Relaxed structures from a DFT study of the etch step HBr(g) → Br (on 2 Zn) + H (on 1 O) (HBr splitting its H-Br bond, starting over Ga and O) on bare amorphous InGaZnO4

They can include metastable forms and reference structures, such as a clean host or a free molecule. Learned potentials proposed many of the starting structures, and made any amorphous part.

A slab (BrGa12H7In12O51Zn12), relaxed in r2SCAN+rVV10 with the first 49 atoms held:
95
Lattice="10.829 0 0 0.3179 10.7511 0 0 0 27.5" pbc="T T F"
H 6.159 1.301 6.038
H 9.985 6.903 6
O 6.706 1.677 6.732
H 1.831 8.44 6.737
O 10.09 6.826 6.95
O 8.868 9.608 7.05
H 6.772 5.285 7.134
O 2.513 8.651 7.381
H 3.297 10.146 7.561
Zn 3.717 7.121 7.902
Zn 6.086 3.032 8.03
O 6.423 4.947 7.963
O 2.601 5.678 8.016
In 7.698 0.346 8.124
Zn 0.766 6.134 8.088
Ga 9.493 8.29 8.071
O 3.888 10.652 8.162
O 5.386 7.717 8.442
O 4.489 2.702 9.114
O 0.259 7.92 9.051
O 1.716 3.176 9.243
Zn 1.709 9.127 9.236
Ga 4.83 9.322 9.173
O 7.258 2.042 9.269
In 2.622 1.39 9.402
H 9.552 5.044 9.396
O 10.501 5.272 9.447
O 6.345 10.305 9.376
O 8.415 7.617 9.45
In 3.377 4.463 9.578
In 6.727 6.307 9.645
O 9.246 10.389 9.787
O 0.994 0.127 9.881
O 3.435 8.629 10.243
In 5.629 1.426 10.6
O 8.09 4.944 10.619
O 4.987 5.459 10.582
Ga 10.218 0.599 10.681
O 9.913 2.411 10.734
Zn 8.079 2.971 10.749
In 10.23 7.105 10.838
In 7.68 9.351 10.783
In 0.573 3.853 10.89
O 3.678 0.929 11.12
O 2.184 5.177 11.183
Zn 4.381 7.154 11.381
O 6.287 7.765 11.385
O 6.467 2.804 11.964
Zn 2.419 8.977 11.968
O 6.479 0.051 11.917
O 0.574 8.445 11.99
O 10.419 5.518 12.193
Zn 5.717 4.578 12.282
O 8.776 8.304 12.315
O 1.546 2.475 12.418
Ga 8.704 4.953 12.441
O 10.068 0.307 12.524
Ga 2.966 1.26 12.82
O 3.268 7.312 12.936
Ga 7.126 7.517 13.15
Ga 10.19 9.312 13.12
In 2.443 5.359 13.227
O 7.178 5.669 13.175
O 9.029 3.335 13.294
O 2.935 10.232 13.294
In 6.506 1.268 13.527
O 4.333 4.561 13.632
In 10.73 2.011 13.653
O 4.432 1.68 13.876
Zn 3.953 8.529 14.334
O 5.87 8.509 14.287
O 7.997 10.587 14.42
O 1.32 4.641 14.808
O 8.257 7.703 14.809
Ga 4.785 3.257 14.864
O 10.751 9.551 14.896
O 1.506 1.463 14.978
O 6.621 2.847 14.971
Zn 1.915 10.359 15.004
Ga 8.373 3.272 15.065
Ga 7.249 9.19 15.318
O 9.554 1.921 15.468
Zn 9.117 0.104 15.724
O 2.578 8.697 15.677
O 9.041 4.816 15.775
Zn 0.88 8 15.795
In 2.073 3.002 16.241
Ga 10.903 4.967 16.181
Ga 8.68 6.586 16.158
O 4.017 3.275 16.461
O 10.531 6.773 16.481
O 8.021 9.878 16.876
O 0.661 3.819 17.402
H 8.064 9.304 17.651
Br 7.221 6.844 17.92
